Relaxed structures: F-43m LiAlGe(110) on F-43m AlSb(110)

1 cell of LiAlGe(110) on 1 of AlSb(110), with [1-10] along [1-10]; the film is strained by +3.6% and +3.6% in the plane and −1.1% along its normal. The learned potential PET-MAD placed the film on the substrate, for up to three pairs of terminations. DFT then relaxed up to 6 Å on each side of the interface, with the rest of the substrate held and the rest of the film rigid, and the same atoms of each slab alone.

The interface (22 Al, 11 Ge, 11 Li and 11 Sb atoms), relaxed in r2SCAN+rVV10:
55
Lattice="4.3594 0 0 0 6.1652 0 0 0 60.48" pbc="T T F"
Sb 2.175 1.735 7.638
Al 4.353 0.486 8.448
Al 2.182 3.056 9.966
Sb 0.002 4.606 10.104
Sb 2.181 1.57 12.219
Al 4.359 0.02 12.264
Al 2.18 3.083 14.421
Sb 0 4.624 14.421
Al 0 0 16.601
Sb 2.18 1.541 16.601
Al 2.18 3.083 18.78
Sb 0 4.624 18.78
Al 0 0 20.96
Sb 2.18 1.541 20.96
Al 2.18 3.083 23.14
Sb 0 4.624 23.14
Sb 2.182 1.53 25.301
Al 0.002 6.16 25.316
Al 2.184 3.093 27.449
Sb 0.004 4.628 27.496
Sb 2.186 1.568 29.633
Al 0.006 6.104 29.728
Al 2.187 3.175 31.826
Ge 0.007 4.628 31.779
Li 2.187 6.113 31.874
Al 0.008 0.046 33.858
Ge 2.188 1.59 33.872
Li 0.007 3.087 33.877
Li 2.187 0.018 35.949
Al 2.188 3.138 35.954
Ge 0.008 4.672 35.95
Al 0.008 0.05 38.036
Ge 2.188 1.586 38.037
Li 0.006 3.096 38.035
Li 2.185 0.014 40.116
Al 2.188 3.132 40.117
Ge 0.009 4.669 40.118
Al 0.008 0.05 42.198
Ge 2.188 1.586 42.199
Li 0.006 3.096 42.197
Li 2.185 0.014 44.278
Al 2.188 3.132 44.279
Ge 0.009 4.669 44.28
Al 0.008 0.05 46.36
Ge 2.188 1.586 46.361
Li 0.006 3.096 46.359
Li 2.187 0.017 48.429
Al 2.188 3.148 48.448
Ge 0.01 4.681 48.418
Li 0.007 3.05 50.467
Ge 2.188 1.524 50.551
Al 0.009 6.156 50.565
Al 2.189 3.53 52.114
Ge 0.009 4.677 52.651
Li 2.188 0.125 52.879

The strained slab of F-43m LiAlGe(110) alone (11 Al, 11 Ge and 11 Li atoms), relaxed in r2SCAN+rVV10:
33
Lattice="4.3594 0 0 0 6.1652 0 0 0 34.56" pbc="T T F"
Li 2.189 0.109 6.572
Ge 0.009 4.673 6.809
Al 2.189 3.496 7.337
Ge 2.189 1.512 8.906
Al 0.009 6.155 8.911
Li 0.009 3.028 9.021
Li 2.189 0.014 11.034
Al 2.189 3.14 11.033
Ge 0.009 4.669 11.046
Al 0.009 0.038 13.118
Ge 2.189 1.575 13.119
Li 0.007 3.085 13.117
Li 2.186 0.003 15.198
Al 2.189 3.121 15.199
Ge 0.009 4.658 15.2
Al 0.009 0.038 17.28
Ge 2.189 1.575 17.281
Li 0.007 3.085 17.279
Li 2.186 0.003 19.36
Al 2.189 3.121 19.361
Ge 0.009 4.658 19.363
Al 0.009 0.038 21.442
Ge 2.189 1.575 21.444
Li 0.007 3.085 21.442
Li 2.188 0.006 23.512
Al 2.189 3.137 23.531
Ge 0.011 4.67 23.501
Li 0.008 3.039 25.55
Ge 2.189 1.513 25.633
Al 0.01 6.145 25.648
Al 2.19 3.519 27.197
Ge 0.01 4.666 27.733
Li 2.189 0.114 27.962
